Relaxed structures: amorphous Hf55Zr31Al14 oxynitride with 28% N

A learned potential made each cell by melting and quenching, and DFT then relaxed it at 0 K.

A cell of the glass, with its volume free (Al5Hf20N17O44Zr11), relaxed in r2SCAN+rVV10:
97
Lattice="10.7174 0 0 0 10.7174 0 0 0 10.7174" pbc="T T T"
O 1.506 8.641 0.493
O 1.375 0.576 0.551
O 8.315 2.121 0.606
Hf 4.587 2.321 0.605
Hf 10.104 1.118 0.703
Hf 7.815 7.517 0.681
N 0.524 5.569 1.156
Hf 2.935 10.038 1.209
Zr 1.471 3.768 1.322
N 8.429 5.541 1.255
O 4.615 5.498 1.423
Al 4.029 7.21 1.423
Hf 6.614 4.599 1.662
Hf 0.864 7.434 1.931
O 9.601 7.98 1.937
O 3.823 0.989 1.972
N 4.46 8.887 2.016
O 5.51 2.915 2.318
O 7.165 8.236 2.467
O 10.008 0.487 2.588
N 0.076 3.193 2.755
N 2.829 6.826 2.848
O 2.901 3.635 2.896
Hf 9.667 5 2.93
O 7.299 0.407 3.032
O 1.893 9.443 3.04
O 7.936 3.774 3.167
O 5.984 5.445 3.375
Zr 5.939 9.631 3.352
Zr 8.556 1.807 3.531
Hf 3.966 5.226 3.612
O 0.114 6.596 3.701
Zr 4.233 2.019 3.781
Hf 8.717 7.977 3.85
Al 3.093 8.362 3.892
Zr 0.674 0.014 4.161
O 8.295 6.117 4.287
N 2.36 1.544 4.638
O 5.312 0.608 4.693
Zr 1.16 3.278 4.663
O 4.553 8.777 4.766
O 10.169 9.057 4.779
O 10.124 4.393 4.939
O 7.151 8.847 4.949
O 9.993 1.342 5.019
O 4.895 3.594 4.986
Hf 6.943 4.588 5.011
Al 1.251 6.32 5.035
O 7.462 2.376 5.237
N 2.434 4.952 5.213
O 2.083 7.854 5.303
N 5.364 6.026 5.774
N 1.237 10.443 6.117
Hf 5.74 7.935 6.233
Hf 6.444 0.967 6.384
O 0.114 6.523 6.428
Hf 0.59 8.581 6.553
Hf 2.693 1.034 6.718
Hf 3.952 4.791 6.731
N 0.536 3.004 6.829
O 8 4.958 6.775
Hf 10.019 4.732 6.919
Zr 10.341 1.103 7.093
N 4.552 0.45 7.362
O 7.329 7.619 7.531
O 6.288 2.528 7.633
N 3.33 2.955 7.607
O 10.027 9.665 7.687
O 6.989 10.202 7.664
O 4.591 8.287 7.951
O 8.743 1.598 8.195
Al 4.744 2.053 8.325
O 5.479 4.947 8.319
O 3.123 5.858 8.269
O 1.654 8.394 8.328
N 1.301 1.058 8.468
Hf 7.238 5.905 8.541
O 0.309 4.892 8.716
Zr 1.535 3.135 8.79
Al 3.149 7.583 8.755
Zr 8.429 9.115 8.826
Hf 5.266 9.995 9.062
O 8.365 4.302 9.273
Zr 7.476 2.423 9.527
N 8.959 7.106 9.626
Zr 0.941 9.969 9.581
N 5.521 1.266 9.863
Hf 4.396 5.213 10.002
O 3.463 9.898 9.968
O 6.85 9.084 10.165
N 9.716 10.229 10.227
Hf 9.817 5.342 10.316
O 6.338 6.34 10.435
O 3.597 7.086 10.418
N 3.115 3.545 10.495
O 0.24 2.983 10.581
O 5.941 3.743 10.612

A cell of the glass, with its volume free (Al5Hf20N17O44Zr11), relaxed in r2SCAN+rVV10:
97
Lattice="10.5378 0 0 0 10.5378 0 0 0 10.5378" pbc="T T T"
Hf 9.447 8.336 0.039
O 6.084 5.756 0.16
Zr 9.367 1.752 0.301
Hf 5.854 7.841 0.331
O 2.466 8.984 0.321
O 7.346 1.909 0.489
Hf 5.675 3.37 0.593
Hf 3.061 5.262 0.698
N 1.549 3.74 0.766
Al 1.343 10.303 0.812
O 9.819 6.395 0.889
O 4.746 9.743 1.214
Hf 6.448 0.358 1.39
O 2.54 1.036 1.44
O 4.289 7.033 1.428
O 0.176 8.935 1.577
O 0.15 0.848 1.665
Al 2.833 8.006 1.792
O 9.534 3.081 1.954
N 5.206 1.827 2.129
N 1.921 6.453 2.21
O 6.71 7.765 2.179
O 8.098 10.145 2.282
N 6.738 4.211 2.362
N 4.118 4.479 2.352
Zr 1.188 2.606 2.608
Zr 5.778 5.914 2.751
Hf 10.433 6.501 2.85
Hf 3.758 0.419 2.996
Al 8.384 3.765 3.108
O 2.792 9.156 3.116
Hf 9.99 10.135 3.134
O 1.063 4.394 3.65
O 9.251 8.039 3.695
O 5.703 10.313 3.734
Zr 5.242 3.046 3.755
Hf 2.877 5.395 3.839
O 10.523 1.495 3.974
N 2.948 2.143 3.983
N 9.18 5.208 3.975
Zr 7.214 8.833 3.972
O 7.519 2.714 4.361
O 3.859 7.153 4.499
O 4.953 4.939 4.643
O 6.736 6.738 4.611
O 0.733 9.458 4.566
O 1.029 6.885 4.709
O 8.766 10.155 4.849
Hf 2.45 8.527 5.199
Al 8.067 5.772 5.336
Hf 0.341 5.098 5.588
N 3.417 10.343 5.559
Zr 9.555 1.332 5.728
O 2.377 4.79 5.826
Zr 9.928 8.459 5.815
Hf 5.389 0.1 5.873
O 10.004 3.332 5.929
Hf 2.467 1.591 6.012
N 5.356 2.209 6.041
Al 7.038 2.99 6.039
N 6.701 9.057 5.952
Zr 5.088 6.417 6.131
O 9.38 6.577 6.247
N 7.424 4.665 6.679
N 0.657 0.898 6.761
O 3.287 7.136 7.023
O 1.121 8.549 6.951
O 8.113 1.999 7.09
O 4.756 4.888 7.486
O 9.07 9.444 7.462
O 6.341 7.163 7.605
O 0.512 4.823 7.708
N 2.847 2.68 7.818
Hf 9.169 3.72 7.785
Hf 2.723 4.813 7.881
O 5.493 10.419 7.899
Hf 7.101 9.043 8.009
Hf 4.959 2.763 8.171
Hf 0.403 10.191 8.349
O 2.619 9.961 8.494
Hf 2.41 7.899 8.737
Zr 6.918 5.599 8.794
O 8.861 5.369 9.022
O 6.579 3.572 9.172
O 0.361 8.264 9.32
O 4.422 8.038 9.401
N 9.993 3.055 9.498
N 1.993 6.008 9.515
O 7.685 7.666 9.675
Hf 4.313 10.138 9.662
N 3.955 4.034 9.841
O 1.055 0.806 9.891
N 4.592 1.606 9.938
Zr 2.577 2.335 10.037
Zr 0.147 5.001 10.046
O 9.299 10.28 9.956
O 6.462 9.745 10.085

A cell of the glass, with its volume free (Al5Hf20N17O44Zr11), relaxed in r2SCAN+rVV10:
97
Lattice="10.594 0 0 0 10.594 0 0 0 10.594" pbc="T T T"
Hf 8.301 1.247 0.172
N 1.023 4.666 0.234
O 1.637 1.412 0.307
O 4.396 2.089 0.436
Al 5.749 9.096 0.358
O 7.355 9.945 0.435
O 8.87 5.071 0.788
Zr 0.446 10.078 0.802
Hf 2.761 5.8 0.895
N 9.709 8.368 0.872
Hf 10.336 6.376 1.019
N 4.348 10.144 0.987
Zr 0.591 2.938 1.241
Hf 5.224 3.773 1.43
N 7.078 2.21 1.505
N 6.494 5.359 1.625
O 3.727 7.546 1.778
O 6.407 8.155 1.799
N 9.527 0.468 1.9
Zr 5.492 0.972 2.166
O 1.269 6.546 2.247
Al 3.428 9.202 2.257
O 1.736 9.802 2.405
N 3.972 5.052 2.505
Hf 8.118 9.134 2.523
O 9.652 3.337 2.676
N 1.691 2.92 2.914
O 9.366 6.474 2.852
Zr 5.303 6.687 2.888
Zr 8.098 4.842 2.951
Hf 8.409 1.647 3.289
N 4.833 2.501 3.34
N 6.941 0.18 3.453
O 4.333 9.455 3.812
Hf 3.301 3.768 3.898
O 9.595 8.932 3.974
O 7.42 3.219 4.081
O 6.767 5.859 4.206
Hf 0.394 6.615 4.175
Zr 0.633 10.219 4.153
Hf 0.421 3.324 4.423
O 7.158 8.579 4.493
O 1.519 8.241 4.579
N 10.076 1.405 4.669
N 1.648 5.137 4.736
O 9.556 4.775 4.845
O 4.524 7.06 4.812
Al 5.835 9.846 4.782
O 2.29 0.041 5.159
Zr 5.917 2.668 5.36
Hf 3.219 8.597 5.522
O 2.04 2.823 5.701
N 4.408 4.281 5.716
O 4.981 0.791 5.768
O 9.938 7.042 5.916
Hf 8.599 8.502 5.914
Hf 5.721 5.87 5.978
O 10.123 9.828 6.402
N 7.482 1.366 6.48
O 7.147 4.338 6.475
O 5.439 9.093 6.508
Hf 9.509 1.181 6.572
Hf 2.431 4.919 6.593
Hf 9.125 5.348 6.767
O 7.541 6.932 6.816
Zr 2.706 1.186 6.869
O 2.856 6.874 6.852
O 9.471 3.092 7.3
N 2.626 9.402 7.363
O 5.534 2.626 7.537
O 0.512 4.928 7.48
Hf 5.885 0.348 7.658
N 0.83 1.24 7.793
O 7.638 9.326 7.779
O 5.178 6.667 7.867
Al 6.425 7.951 7.978
Hf 7.483 3.079 8.086
O 2.622 3.464 8.218
Zr 0.804 9.696 8.212
Hf 3.549 7.897 8.523
O 10.199 8.026 8.555
N 3.969 0.96 8.655
Zr 0.517 3.248 8.699
O 8.451 4.913 8.678
O 7.154 1.261 9.114
Hf 4.371 2.992 9.166
O 5.298 8.941 9.19
O 7.194 7.345 9.623
Zr 8.743 8.737 9.63
O 6.309 3.793 9.719
O 9.808 10.487 9.67
O 2.584 6.991 9.891
O 1.968 9.696 9.983
O 9.67 2.599 10.089
Hf 7.296 5.457 10.279
Al 3.235 0.532 10.372
O 4.054 4.604 10.487

A cell of the glass, with its volume free (Al6Hf20N18O46Zr12), relaxed in r2SCAN+rVV10:
102
Lattice="10.8101 0 0 0 10.8101 0 0 0 10.8101" pbc="T T T"
O 2.843 2.131 0.056
Zr 0.919 10.258 0.089
Hf 4.036 4.206 0.246
Zr 5.006 7.29 0.159
O 3.375 6.196 0.647
O 10.778 3.279 0.724
N 8.538 6.39 0.652
O 0.454 5.996 0.841
O 6.779 9.661 0.866
Al 5.135 10.376 0.949
Hf 6.781 2.204 0.994
O 4.136 8.974 1.273
N 8.222 3.659 1.367
Hf 9.972 7.559 1.47
O 10.395 0.584 1.551
Hf 7.142 5.4 1.749
O 0.97 8.578 1.812
N 2.052 0.031 1.972
N 5.033 1.078 1.98
N 2.803 3.833 1.958
O 5.448 4.128 1.973
O 5.879 7.091 2.014
Hf 3.106 1.732 2.189
Hf 9.663 2.306 2.342
Al 7.713 10.144 2.314
O 9.124 9.134 2.49
N 7.786 1.168 2.583
Zr 1.182 4.961 2.609
Hf 2.717 9.093 2.74
Hf 10.784 10.29 3.205
O 10.318 6.706 3.308
N 0.009 3.626 3.502
O 6.494 9.68 3.498
Hf 4.156 4.248 3.607
O 7.613 6.051 3.692
Zr 5.989 7.721 3.904
Hf 6.22 1.083 4.004
O 2.569 5.489 4.021
O 3.2 2.464 4.101
N 10.209 1.088 4.279
O 4.144 8.685 4.278
O 1.638 9.828 4.331
N 5.729 3.076 4.726
N 5.106 5.914 4.703
O 9.968 9.218 4.93
Hf 9.233 7.055 4.951
O 4.545 0.424 5.154
Hf 0.407 2.654 5.29
Zr 6.728 4.825 5.371
O 1.901 7.403 5.409
N 7.39 0.58 5.557
O 7.344 7.765 5.584
O 8.879 5.23 5.852
Hf 3.35 6.269 5.921
Al 4.223 9.612 5.862
Zr 9.272 0.293 5.991
Hf 4.021 2.191 6.032
Hf 0.96 8.942 6.007
O 1.936 1.677 6.156
O 3.532 4.179 6.233
O 0.786 4.327 6.479
O 10.354 7.44 6.663
O 4.519 7.889 6.765
N 9.823 2.166 6.897
O 2.728 9.789 6.923
Al 6.56 0.671 7.14
O 5.377 10.163 7.3
N 6.498 5.473 7.365
O 10.809 10.109 7.447
O 5.922 2.306 7.48
Zr 9.851 4.478 7.483
Zr 6.449 7.472 7.452
O 2.353 6.099 7.872
Hf 2.421 4.089 7.98
O 7.991 0.204 8.128
Zr 1.41 0.798 8.052
O 3.384 1.983 8.117
O 8.127 8.328 8.296
O 0.869 2.925 8.619
Zr 10.044 7.832 8.662
Hf 3.946 9.436 8.689
Hf 6.201 3.917 8.784
O 4.239 4.502 8.924
Zr 9.181 1.741 9
N 10.408 5.843 9.017
N 8.511 3.709 9.129
O 5.908 8.394 9.396
N 2.471 10.59 9.52
O 3.474 7.755 9.574
Al 4.091 1.496 9.717
N 0.132 0.997 9.812
O 0.851 8.28 9.836
Hf 7.62 9.756 9.81
Zr 1.872 6.486 9.938
O 5.016 10.777 9.996
O 2.045 4.403 10.09
N 5.412 2.694 10.324
Al 1.175 2.729 10.382
O 7.856 0.995 10.49
O 9.383 9.092 10.488
O 5.932 5.482 10.631
Hf 9.559 4.791 10.72

A cell of the glass, with its volume free (Al5Hf20N17O44Zr11), relaxed in r2SCAN+rVV10:
97
Lattice="10.6184 0 0 0 10.6184 0 0 0 10.6184" pbc="T T T"
Hf 8.235 5.298 -0.001
N 1.478 8.859 0.166
N 0.899 1.014 0.263
Hf 10.317 7.692 0.361
O 8.858 1.321 0.527
O 4.22 3.308 0.505
O 4.513 8.735 0.459
N 1.056 4.051 0.591
Al 5.827 7.634 0.87
O 6.453 0.808 0.962
Hf 2.767 7.542 0.983
O 6.664 4.266 1.124
O 9.22 3.786 1.293
O 1.036 6.582 1.422
O 7.107 8.689 1.447
Hf 10.253 0.035 1.594
N 8.962 6.384 1.618
Hf 2.567 0.839 1.676
N 4.823 6.386 1.853
Zr 7.774 2.366 2.037
Hf 0.048 4.986 2.185
Zr 3.338 4.064 2.346
O 9.983 8.711 2.377
Al 8.388 7.936 2.618
Zr 6.037 10.196 2.582
O 4.123 0.162 2.895
N 2.326 2.459 2.86
O 2.659 8.106 2.884
N 1.248 10.592 2.929
Zr 6.527 5.328 2.969
N 9.522 1.387 3.075
O 2.308 5.392 3.472
N 6.736 1.225 3.552
N 4.934 4.196 3.587
N 7.636 3.772 3.766
O 7.6 6.946 3.843
O 5.208 8.659 3.824
O 7.781 9.435 3.79
O 0.06 3.938 4.021
Zr 0.955 8.653 4.047
Hf 3.837 6.91 4.107
Hf 0.895 1.747 4.18
O 0.388 6.827 4.579
Hf 8.438 0.68 4.695
Hf 5.9 2.742 4.741
Hf 3.876 10.04 4.863
O 10.271 9.945 5.14
O 2.375 0.799 5.341
O 5.646 6.596 5.284
Hf 6.948 8.236 5.336
Hf 1.293 5.14 5.434
N 2.694 8.441 5.376
Zr 8.779 3.753 5.46
O 4.858 1.096 5.672
O 10.028 1.933 5.833
O 3.268 5.892 5.807
N 7.409 2.152 6.122
O 1.632 3.152 6.12
O 4.673 3.629 6.223
O 9.993 5.048 6.341
O 5.325 9.281 6.252
O 7.774 10.074 6.264
O 7.227 4.67 6.694
O 8.551 7.782 6.701
Zr 3.384 2.153 6.788
Hf 5.17 5.457 6.879
Zr 9.708 9.648 7.019
Zr 6.136 0.29 7.255
Al 0.531 2.045 7.332
Hf 2.667 7.635 7.321
N 1.448 5.94 7.567
Zr 10.081 6.646 7.635
N 0.561 8.546 7.872
O 2.063 1.211 8.005
O 4.374 6.834 8.045
Hf 6.998 3.045 8.077
O 10.338 0.575 8.163
N 5.115 1.786 8.282
O 3.143 9.329 8.51
O 7.699 1.045 8.56
O 0.331 3.281 8.6
O 3.11 3.497 8.707
O 5.728 4.503 8.765
O 6.016 9.746 9.072
Hf 1.346 10.237 9.183
Hf 1.695 4.744 9.281
O 8.379 3.567 9.445
N 9.792 6.246 9.575
Al 4.01 2.26 9.665
Al 4.364 9.796 9.676
Zr 7.612 10.545 10.168
O 3.119 5.898 10.335
O 6.577 6.532 10.338
O 3.624 0.649 10.388
Hf 10.313 2.698 10.424
Hf 5.002 5.118 10.494
O 9.298 9.447 10.47

A cell of the glass, with its volume free (Al5Hf20N17O44Zr11), relaxed in r2SCAN+rVV10:
97
Lattice="10.76 0 0 0 10.76 0 0 0 10.76" pbc="T T T"
Hf 9.069 4.369 0.022
O 5.378 2.749 0.061
O 3.969 0.294 0.194
N 10.732 0.787 0.235
Zr 2.296 6.78 0.386
N 8.174 2.383 0.509
N 3.778 8.054 0.55
O 5.465 5.805 0.597
N 8.398 6.149 0.803
Zr 10.465 9.484 0.827
Zr 2.094 0.752 1.126
O 2.606 4.901 1.275
Al 1.06 3.961 1.473
N 0.805 7.568 1.539
O 6.561 8.155 1.496
Hf 9.79 1.842 1.709
Hf 6.247 2.345 1.924
O 9.144 8.394 2.037
O 1.228 2.364 2.143
N 10.039 4.337 2.112
O 7.116 4.189 2.253
Hf 6.817 6.161 2.283
Hf 9.936 6.485 2.331
N 8.99 0.131 2.391
O 6.107 0.326 2.511
O 0.848 10.204 2.525
O 4.532 3.114 2.694
Al 3.772 4.701 2.673
O 3.173 0.875 2.895
Hf 7.565 9.447 2.862
O 4.87 5.982 3.251
Hf 1.416 8.438 3.437
N 3.336 8.673 3.658
Hf 4.516 10.364 3.671
Zr 8.668 3.934 3.829
O 2.411 4.389 3.762
N 8.315 6.172 3.783
O 9.908 2.203 3.87
O 7.139 2.457 3.94
O 5.979 8.899 4.145
Zr 10.198 0.053 4.17
N 0.329 6.712 4.155
Hf 2.803 2.367 4.346
O 8.723 9.216 4.64
Zr 4.574 7.45 4.768
O 1.271 1.122 5.021
O 0.706 9.393 5.087
N 4.273 0.74 5.389
O 4.288 3.378 5.434
Hf 1.471 5.413 5.392
Zr 9.446 7.27 5.422
Hf 6.027 2.221 5.545
O 9.432 4.03 5.752
O 1.492 3.481 5.922
O 9.451 0.695 5.958
N 3.176 6.232 6.122
O 5.823 6.49 6.072
Hf 10.64 2.308 6.307
O 6.826 0.582 6.358
O 4.016 8.867 6.394
Zr 1.988 10.548 6.599
O 0.101 6.196 6.731
N 6.664 3.728 6.79
Zr 4.802 4.814 6.774
O 8.151 6.436 6.875
Hf 8.407 10.084 7.003
O 9.685 8.564 7.102
O 6.7 8.933 7.122
Hf 5.191 10.353 7.2
Hf 8.48 4.531 7.495
Al 6.656 7.204 7.556
N 0.907 1.105 7.668
O 1.662 8.782 7.651
Hf 3.349 7.491 7.862
O 3.461 0.387 8.049
N 9.483 2.831 8.322
Hf 0.236 7.441 8.328
O 4.233 3.597 8.498
N 5.123 6.294 8.557
O 5.895 1.002 8.731
O 8.555 0.111 8.805
O 4.547 8.986 9.001
O 9.498 5.789 9.132
N 1.953 6.672 9.158
Zr 7.737 1.829 9.271
O 7.257 7.654 9.266
Hf 4.1 1.73 9.439
Hf 0.396 1.987 9.421
O 7.407 4.197 9.392
Zr 5.497 4.58 9.783
O 9.961 8.315 9.936
Al 8.684 7.11 10.056
O 2.277 2.111 10.257
Al 3.4 9.518 10.298
Hf 5.574 7.67 10.508
O 0.281 3.784 10.603
O 1.715 9.76 10.708
